Relaxed structures: amorphous Sb32Ge9S31Se28

A learned potential made each cell by melting and quenching, and DFT then relaxed it at 0 K.

A cell of the glass, with its volume free (9 Ge, 31 S, 32 Sb and 28 Se atoms), relaxed in r2SCAN+rVV10:
100
Lattice="14.4081 0 0 0 14.4081 0 0 0 14.4081" pbc="T T T"
Se 14.046 7.466 0.228
Sb 1.457 3.715 0.467
Ge 5.083 11.422 0.554
S 11.519 14.05 0.617
Sb 9.092 0.153 0.666
Sb 11.618 8.111 0.955
Se 14.313 1.756 1.13
S 11.721 4.309 1.315
Ge 9.542 3.829 1.461
Sb 12.697 12.057 1.54
Sb 6.245 5.588 2.225
Se 1.795 10.416 2.235
S 3.032 3.216 2.334
Sb 7.821 12.59 2.51
Sb 2.43 12.919 2.475
Se 8.976 1.878 2.635
Ge 13.044 3.066 2.616
Sb 5.849 8.499 2.55
Se 8.808 5.639 2.764
S 10.04 11.62 3.016
S 8.168 8.86 3.29
Se 14.178 4.998 3.449
Se 2.871 6.771 3.637
Sb 5.638 1.339 3.772
Ge 2.055 4.545 3.81
S 0.316 13.325 3.774
S 12.37 1.708 4.219
Se 7.466 14.065 4.644
Sb 0.38 1.157 4.785
Sb 4.177 12.427 4.764
Se 4.99 9.031 4.958
S 3.76 0.46 5.118
S 6.221 5.398 5.248
Ge 10.242 11.514 5.235
Sb 7.617 8.562 5.662
S 11.813 10.033 5.675
Sb 6.954 3.075 5.838
S 2.698 3.982 5.85
Sb 3.936 6.201 5.93
S 10.954 13.473 5.967
Se 2.053 11.714 6.1
S 8.235 10.995 6.179
S 10.11 7.449 6.398
Sb 11.142 4.343 6.661
Sb 13.165 12.591 6.751
S 14.278 0.451 7.068
Sb 2.698 9.566 7.39
Se 11.363 2.012 7.814
S 5.441 2.887 7.763
Se 13.202 5.401 7.877
S 8.361 0.713 7.994
Sb 9.005 5.879 8.005
Sb 11.299 9.059 8.027
S 0.242 9.42 8.007
Se 5.397 13.341 8.024
Ge 6.274 1.009 8.677
Sb 9.057 10.855 8.846
Sb 2.976 13.077 8.996
Se 7.258 8.884 9.066
Se 11.993 12.209 9.075
Sb 13.716 3.207 9.236
Sb 1.716 6.363 9.217
S 4.174 6.415 9.269
Se 3.739 10.608 9.479
Sb 9.49 2.242 9.628
Se 10.365 6.869 9.985
Ge 0.252 9.625 10.221
S 1.295 4.352 10.455
S 0.843 11.662 10.928
Se 6.563 11.976 10.906
Se 6.394 1.498 11.007
Se 6.745 5.293 11.023
Se 12 3.852 11.122
S 12.669 9.247 11.123
S 10.138 0.458 11.176
Se 13.922 0.544 11.196
Se 1.586 7.996 11.323
Sb 8.421 8.11 11.299
S 3.322 13.944 11.297
S 9.668 10.324 11.429
Sb 4.825 7.113 11.573
Sb 13.022 12.529 11.573
Ge 5.466 13.838 11.833
Sb 4.014 3.544 11.948
Sb 13.101 7.006 12.249
Sb 11.923 1.626 12.489
S 3.329 5.755 12.925
Sb 8.204 11.858 12.889
Se 2.372 1.997 13.23
S 3.699 10.728 13.244
Ge 7.054 4.693 13.307
S 10.792 7.107 13.288
Se 9.218 3.771 13.504
S 5.57 3.173 13.889
Sb 1.406 10.438 14.049
Se 0.211 12.817 14.196
Se 5.746 13.802 14.167
S 7.06 10.216 14.262
Se 11.477 10.479 14.281
S 6.782 6.61 14.365

A cell of the glass, with its volume free (9 Ge, 31 S, 32 Sb and 28 Se atoms), relaxed in r2SCAN+rVV10:
100
Lattice="14.2125 0 0 0 14.2125 0 0 0 14.2125" pbc="T T T"
Se 5.467 5.546 0.08
Se 9.963 9.352 0.111
S 6.1 1.446 0.171
Sb 13.085 1.866 0.347
Sb 0.57 6.454 0.288
Sb 7.346 7.477 0.344
Sb 9.695 5.661 0.351
Ge 13.913 12.298 0.758
Se 1.95 13.196 1.049
S 11.005 1.085 1.448
Se 3.677 9.793 1.394
S 12.644 4.317 1.53
Se 8.39 3.912 1.676
Sb 0.067 8.868 1.928
S 1.561 3.254 2.163
Ge 4.762 5.567 2.301
Se 11.982 7.654 2.26
Sb 6.765 11.21 2.44
Se 8.801 12.763 2.416
Ge 3.181 11.823 2.536
S 2.644 6.332 2.641
S 5.079 13.004 2.776
Se 12.821 12.181 2.868
Sb 10.419 2.89 2.988
S 5.169 3.639 3.329
S 5.835 7.24 3.356
Sb 14.042 4.322 3.574
Sb 3.667 8.394 3.588
Sb 3.12 2.377 3.835
Sb 8.13 1.551 4.248
Sb 0.498 13.424 4.168
S 2.078 11.385 4.413
Ge 11.411 8.111 4.479
Se 9.226 9.141 4.604
Se 13.246 2.085 4.757
Sb 9.759 11.965 4.781
Se 8.3 3.795 5.574
Se 13.307 9.076 5.563
Se 11.064 6.105 5.719
S 7.478 11.981 5.747
Se 2.244 3.802 5.82
Se 9.847 0.415 5.906
Ge 5.704 8.868 6.138
S 2.647 0.399 6.437
Se 13.502 13.287 6.431
S 6.213 6.54 6.528
Se 5.982 1.033 6.918
Sb 0.682 1.847 6.872
Sb 13.237 6.824 7.049
S 3.537 8.781 7.245
Ge 9.477 8.768 7.232
Sb 7.977 13.687 7.547
Sb 2.04 12.468 7.551
Sb 6.97 3.301 7.752
Se 10.243 11.155 7.762
Sb 11.043 2.816 7.856
Sb 3.534 6.411 7.981
S 7.13 9.366 8.065
S 4.537 12.16 8.128
Sb 12.722 10.648 8.323
Ge 6.773 7.176 8.573
S 12.132 0.969 9.061
Se 12.127 8.106 9.057
Se 8.869 2.201 9.189
S 8.703 6.276 9.167
S 12.131 4.431 9.419
Se 1.254 6.303 9.416
S 2.835 3.1 9.49
Sb 4.299 10.263 9.615
S 1.509 13.713 9.636
S 1.756 10.134 9.698
S 5.054 6.769 9.92
Sb 4.348 1.19 10.012
Sb 13.344 2.573 10.597
Sb 10.179 12.76 10.667
Se 12.518 11.592 10.782
S 5.89 2.922 10.928
Se 8.703 10.568 10.941
Sb 0.454 8.087 11.211
Ge 8.971 6.845 11.381
Sb 1.535 11.978 11.414
Sb 3.07 4.613 11.463
S 6.462 13.719 11.472
S 3.925 11.521 11.838
Sb 11.017 8.629 11.973
Se 9.18 4.675 12.228
S 7.115 7.859 12.155
Se 2.972 0.745 12.306
Sb 7.466 1.627 12.35
S 11.793 2.378 12.489
Se 12.795 6.529 12.625
S 1.156 3.847 12.847
Se 2.33 7.668 12.941
Ge 8.724 11.098 13.267
Se 9.885 13.137 13.251
S 13.256 13.64 13.403
Sb 5.011 13.536 13.48
Sb 3.36 2.882 13.746
S 13.841 10.219 14.141
S 6.652 11.096 14.112

A cell of the glass, with its volume free (9 Ge, 31 S, 32 Sb and 28 Se atoms), relaxed in r2SCAN+rVV10:
100
Lattice="14.3502 0 0 0 14.3502 0 0 0 14.3502" pbc="T T T"
Sb 0.099 11.647 0.214
Se 14.282 0.18 0.283
S 0.196 9.061 0.553
Ge 12.083 0.22 1.043
Sb 13.982 3.195 1.017
Sb 9.355 4.855 1.083
Sb 4.128 0.214 1.196
S 8.052 9.036 1.152
Se 6.908 5.725 1.58
S 1.521 6.042 1.572
S 11.78 2.339 1.792
S 5.858 2.178 1.863
Se 11.859 6.899 2.084
Sb 1.923 8.444 2.144
Sb 6.965 12.498 2.24
Sb 4.339 4.179 2.269
S 11.707 13.007 2.604
Se 0.884 11.737 2.696
S 2.431 2.496 2.775
Sb 13.941 5.444 2.973
S 8.384 14.327 2.964
Se 4.715 13.279 3.378
Sb 13.055 9.839 3.59
S 8.496 3.325 3.794
Se 6.002 9.648 3.845
Sb 13.712 13.471 3.96
Sb 6.778 1.482 4.093
S 8.656 6.802 4.205
S 0.497 8.296 4.18
Ge 10.876 6.758 4.255
Sb 8.545 9.307 4.387
S 3.571 7.194 4.736
Ge 2.934 2.909 4.899
Se 5.031 3.991 4.895
S 11.241 1.201 5.432
Ge 9.999 3.034 5.41
Se 11.623 4.788 5.429
S 11.623 8.566 5.356
Se 13.397 11.536 5.639
S 9.699 12.288 5.715
Se 1.187 4.313 5.773
S 3.114 1.015 6.013
Sb 4.852 8.877 6.034
S 2.863 10.357 6.172
Sb 2.755 6.133 6.8
Se 8.389 9.06 6.976
Ge 9.932 14.278 6.996
Se 6.732 14.168 7.188
Sb 10.47 10.606 7.272
Se 6.278 6.017 7.407
Se 8.886 3.031 7.523
Sb 0.923 8.262 7.746
Sb 3.607 12.175 7.705
S 13.339 6.669 7.816
Sb 8.779 5.589 8.012
S 0.449 0.557 8.055
Sb 2.332 2.104 8.132
Se 5.764 10.81 8.332
S 11.92 13.67 8.414
Sb 5.881 1.913 8.462
Sb 12.843 1.793 8.834
Ge 7.125 12.632 8.933
S 9.118 11.533 9.337
S 3.916 0.713 9.473
S 2.52 7.745 9.605
Se 0.048 4.132 9.823
Sb 12.144 6.251 9.898
Sb 1.606 11.878 9.895
Sb 5.896 6.367 9.96
S 10.426 8.207 10.047
Se 4.284 4.294 10.09
S 8.004 5.109 10.308
Se 12.746 11.107 10.432
Sb 10.878 12.964 10.557
S 9.418 1.527 10.651
S 6.806 13.355 11.011
Sb 7.005 1.462 11.112
S 12.998 1.071 11.229
Sb 2.082 9.409 11.381
Ge 11.809 9.194 11.45
Se 4.573 10.322 11.501
Se 13.548 7.58 11.648
Ge 14.148 2.927 11.806
Sb 3.583 12.727 11.852
Se 7.52 8.942 12.042
Sb 2.694 4.624 12.147
S 1.855 2.307 12.416
Sb 10.437 2.128 12.854
S 13.208 4.316 13.273
Sb 6.271 5.611 13.438
S 9.667 6.272 13.373
Se 10.966 9.926 13.528
Se 4.547 3.609 13.691
Ge 9.146 8.423 13.718
Se 8.228 2.992 13.945
Se 4.355 7.372 13.878
Se 10.324 14.067 13.87
Sb 5.873 9.547 13.958
Se 2.678 12.018 14.229
Se 6.109 13.459 14.271

A cell of the glass, with its volume free (9 Ge, 31 S, 32 Sb and 28 Se atoms), relaxed in r2SCAN+rVV10:
100
Lattice="14.2425 0 0 0 14.2425 0 0 0 14.2425" pbc="T T T"
Ge 12.866 6.287 0.103
Sb 12.335 1.228 0.211
Sb 4.764 1.991 0.178
S 2.414 1.142 0.273
Sb 9.13 7.436 0.44
Sb 11.074 12.001 0.871
Sb 1.726 9.236 0.987
S 4.142 9.103 1.094
Se 13.749 13.592 1.347
S 12.689 4.338 1.445
Sb 5.549 13.779 1.437
S 8.867 5.078 1.548
Se 11.363 7.692 1.734
Se 7.764 0.729 1.872
Sb 7.727 10.744 1.988
Sb 4.66 6.977 2.255
Se 7.607 8.157 2.483
Se 2.04 6.464 2.739
Sb 10.992 4.959 3.044
Se 10.47 2.319 3.193
Se 5.998 3.889 3.198
S 3.999 0.186 3.325
Se 1.568 10.319 3.535
Se 9.698 11.082 3.695
Sb 4.238 10.64 3.771
Ge 8.965 13.883 3.93
S 4.757 8.325 4.443
Se 2.258 2.862 4.7
S 13.572 7.346 4.674
S 6.958 12.777 4.755
Ge 4.557 3.367 4.943
Sb 1.775 7.913 4.85
Ge 5.253 14.175 5.124
Sb 7.188 5.437 5.323
Sb 12.258 9.279 5.348
Se 10.246 7.677 5.601
Sb 8.404 9.493 5.647
Sb 10.728 2.497 5.8
S 13.001 1.28 5.898
S 5.662 1.84 6.188
Sb 1.548 4.872 6.247
S 4.877 5.246 6.186
Se 9.413 0.41 6.445
Sb 4.888 10.927 6.639
Sb 12.225 13.274 6.552
S 13.386 4.492 6.682
S 0.358 12.336 6.686
S 4.073 13.235 6.774
S 8.085 3.737 6.926
S 9.383 10.928 7.449
Se 7.454 7.339 7.453
S 12.772 9.363 7.802
Se 2.832 9.965 7.851
S 2.466 3.693 8.184
Sb 13.483 2.654 8.366
Sb 9.623 5.015 8.431
Sb 6.866 13.87 8.498
S 1.236 7.037 8.627
Sb 5.186 7.203 8.733
Ge 10.775 9.799 8.774
Ge 0.273 12.556 8.885
Se 10.926 2.758 9.07
Se 12.444 13.717 9.133
Sb 13.088 6.645 9.16
S 5.67 12.085 9.707
S 8.966 13.426 9.74
Se 2.239 13.584 9.707
S 5.779 5.065 9.834
Ge 1.799 5.153 9.786
S 10.016 7.966 9.778
Se 6.28 1.643 10.225
S 0.37 10.748 10.231
S 13.917 4.483 10.336
Sb 2.839 11.092 10.256
S 6.4 8.609 10.376
Se 11.241 11.075 10.706
Sb 7.917 5.686 10.927
S 2.907 2.401 11.198
Sb 7.343 11.337 11.393
Se 13.439 7.818 11.466
Sb 8.535 0.743 11.593
Sb 4.55 0.527 11.942
Se 3.029 7.97 11.915
Sb 11.081 8.778 11.923
Sb 3.5 5.336 11.958
Se 13.74 1.578 12.271
Ge 5.336 8.418 12.368
Se 7.609 3.647 12.583
Se 11.037 5.486 12.633
S 7.111 13.397 12.835
Ge 1.566 2.512 12.988
Se 11.015 13.649 13.012
S 5.681 10.53 13.076
Sb 0.019 12.413 13.24
S 6.146 6.733 13.476
Se 1.5 4.783 13.651
Sb 9.821 3.661 13.936
Se 2.307 11.509 14.049
Se 12.835 10.347 14.093
S 9.174 10.545 14.239

A cell of the glass, with its volume free (9 Ge, 31 S, 32 Sb and 28 Se atoms), relaxed in r2SCAN+rVV10:
100
Lattice="14.3166 0 0 0 14.3166 0 0 0 14.3166" pbc="T T T"
Sb 6.082 9.604 0.004
Sb 9.586 13.121 0.048
Sb 7.828 4.113 0.158
S 4.163 2.578 0.311
S 7.328 7.446 0.343
S 9.913 10.689 0.485
S 10.835 6.603 0.665
Se 7.773 1.629 0.94
Sb 5.509 5.852 0.896
S 11.78 13.866 0.895
Se 14.204 2.017 1.016
Se 3.883 8.782 1.058
Sb 2.134 0.347 1.184
Se 0.906 12.39 1.416
Ge 5.571 1.443 1.703
Sb 12.409 4.987 1.73
S 4.923 13.596 1.836
Sb 12.513 8.746 1.863
Ge 9.225 10.613 2.63
S 13.453 6.824 3.008
S 7.209 9.955 3.137
S 5.662 6.236 3.339
S 9.541 12.771 3.307
Sb 13.343 1.265 3.482
Sb 8.026 7.146 3.454
Sb 4.437 8.862 3.641
S 14.194 10.084 3.553
Se 8.486 4.463 3.653
Se 2.29 7.406 3.696
Se 10.669 9.06 3.722
S 2.059 0.769 3.76
Se 5.604 2.498 3.766
Ge 10.815 4.254 3.771
S 3.283 11.195 3.849
Se 10.854 1.869 3.856
S 14.17 3.569 3.923
Sb 5.25 12.692 4.184
Sb 3.117 2.904 4.429
Sb 12.573 11.581 4.898
Sb 0.657 8.529 5.336
Ge 9.08 12.801 5.503
Se 7.565 0.273 5.704
Se 11.508 5.285 5.849
S 7.812 7.511 5.923
Ge 13.51 4.063 6.037
S 0.147 12.715 6.034
Sb 3.318 13.893 6.06
Se 8.415 10.732 6.377
S 3.71 1.976 6.623
Sb 2.421 10.546 6.557
S 10.887 13.254 6.753
Se 1.011 5.313 6.893
Sb 7 5.42 6.892
Se 3.713 8.276 6.912
Se 12.306 9.898 6.856
Se 13.071 1.974 7.061
Sb 9.343 2.565 7.683
Ge 6.863 14.231 7.982
Sb 10.333 11.148 8.116
Se 4.877 13.009 8.083
S 8.972 4.892 8.266
Sb 5.839 8.902 8.258
Sb 13.973 12.3 8.459
S 10.144 8.009 8.675
Se 6.943 2.133 8.796
Sb 2.094 3.935 8.832
S 6.062 6.539 8.909
S 1.199 10.505 8.869
Se 1.415 14.305 8.908
Sb 12.539 7.581 9.316
Sb 14.236 2.071 9.384
S 8.239 13.133 9.351
Se 10.682 1.872 9.816
S 12.592 5.163 9.778
S 4.626 9.587 10.292
Sb 0.698 5.792 10.592
S 3.703 1.983 10.935
Ge 9.625 7.949 10.879
Sb 8.7 0.685 10.982
Sb 3.515 13.798 11.105
Se 8.142 9.673 11.304
Se 9.116 5.765 11.638
Sb 5.938 8.154 11.818
Se 11.82 8.366 11.765
Sb 1.322 9.235 11.834
Se 10.544 13.291 11.955
Se 3.183 6.834 12.087
S 6.659 3.608 12.264
Se 13.68 11.175 12.282
Ge 5.159 2.028 12.643
S 0.474 4.54 12.687
Sb 11.471 5.492 12.724
Se 5.705 14.046 12.684
S 1.604 14.288 12.724
S 2.897 10.954 12.781
Sb 12.499 1.064 13.414
Ge 1.129 12.183 13.386
Se 10.716 2.977 13.786
S 0.383 8.165 13.915
Sb 1.791 6.16 14.128

A cell of the glass, with its volume free (9 Ge, 31 S, 32 Sb and 28 Se atoms), relaxed in r2SCAN+rVV10:
100
Lattice="14.2647 0 0 0 14.2647 0 0 0 14.2647" pbc="T T T"
Sb 4.688 12.27 0.114
Se 7.483 3.424 0.305
Se 11.293 4.189 0.427
Sb 6.953 9.064 0.635
Sb 10.749 10.701 0.57
Sb 12.922 2.157 1.037
Se 14.106 13.289 1.034
Se 0.789 3.631 1.374
Se 0.044 7.387 1.414
Sb 3.775 1.484 1.504
Sb 2.617 7.866 1.542
S 4.974 10.261 1.509
Sb 9.523 2.838 1.836
S 8.78 10.062 1.992
Se 5.631 13.914 2.025
Sb 2.182 13.326 2.193
S 6.457 7.285 2.26
S 12.253 10.716 2.468
S 2.886 5.659 2.785
S 11.24 6.961 2.781
Se 1.608 9.687 3.093
Se 5.464 3.51 3.536
Se 8.839 4.609 3.78
Sb 12.49 8.732 3.938
Se 12.417 3.357 3.958
Sb 0.802 4.137 3.951
Sb 8.152 8.041 4.072
Ge 11.043 5.28 4.27
S 13.162 14.113 4.256
Sb 1.133 0.715 4.515
Sb 4.737 5.938 4.501
Sb 3.419 10.81 4.539
S 0.173 6.472 4.573
S 7.81 1.05 4.661
Se 6.947 10.28 4.891
Se 10.126 12.946 4.907
Ge 6.076 2.252 5.407
S 10.542 9.111 5.501
Se 3.653 8.534 5.907
Sb 0.871 11.328 5.863
Sb 11.829 1.091 6.049
S 7.117 6.895 6.109
S 4.498 0.909 6.219
Sb 7.966 13.459 6.299
S 3.32 4.951 6.353
S 11.135 5.739 6.447
Sb 11.42 11.216 6.403
S 1.706 13.571 6.597
Sb 13.427 6.659 6.789
S 13.953 2.269 6.852
Sb 6.101 8.978 6.969
Se 6.884 3.612 7.195
S 4.103 11.406 7.803
S 8.931 0.857 7.873
Ge 4.819 4.573 7.939
S 12.376 13.727 7.965
S 9.676 11.475 8.112
Sb 2.044 10.117 8.244
Sb 0.263 0.442 8.437
Sb 0.452 4.664 8.45
Sb 5.343 1.159 8.614
Ge 11.103 3.354 8.55
Se 9.143 8.097 9.005
S 3.916 3.03 9.294
Se 5.223 6.428 9.333
Se 1.378 6.955 9.418
Se 9.085 4.523 9.498
S 12.573 4.763 9.68
Se 12.544 9.397 9.687
Ge 10.247 10.024 9.745
S 1.029 11.961 9.704
S 6.821 12.266 9.667
Ge 4.574 12.178 9.857
S 3.645 14.185 9.967
Sb 9.422 14.173 10.097
S 11.165 1.676 10.456
Sb 9.855 6.496 10.939
Ge 13.742 10.98 11.002
Se 7.544 1.595 11.121
Sb 6.144 4.818 11.188
Sb 6.997 10.448 11.376
Se 4.086 10.619 11.491
S 9.584 10.924 11.621
Ge 1.383 6.213 11.651
S 12.629 12.672 11.904
Se 2.017 3.965 11.977
Sb 9.768 2.817 12.296
S 13.503 6.404 12.326
Se 7.634 6.595 12.362
Se 0.728 9.89 12.737
Se 13.621 1.906 12.798
S 3.04 7.223 12.76
Sb 0.425 13.838 12.836
Se 4.277 1.528 13.234
Sb 4.04 4.904 13.283
Se 7.157 12.066 13.444
Ge 13.532 8.216 13.609
Se 9.924 0.655 13.747
Sb 7.087 0.912 13.738
S 11.321 8.514 13.789
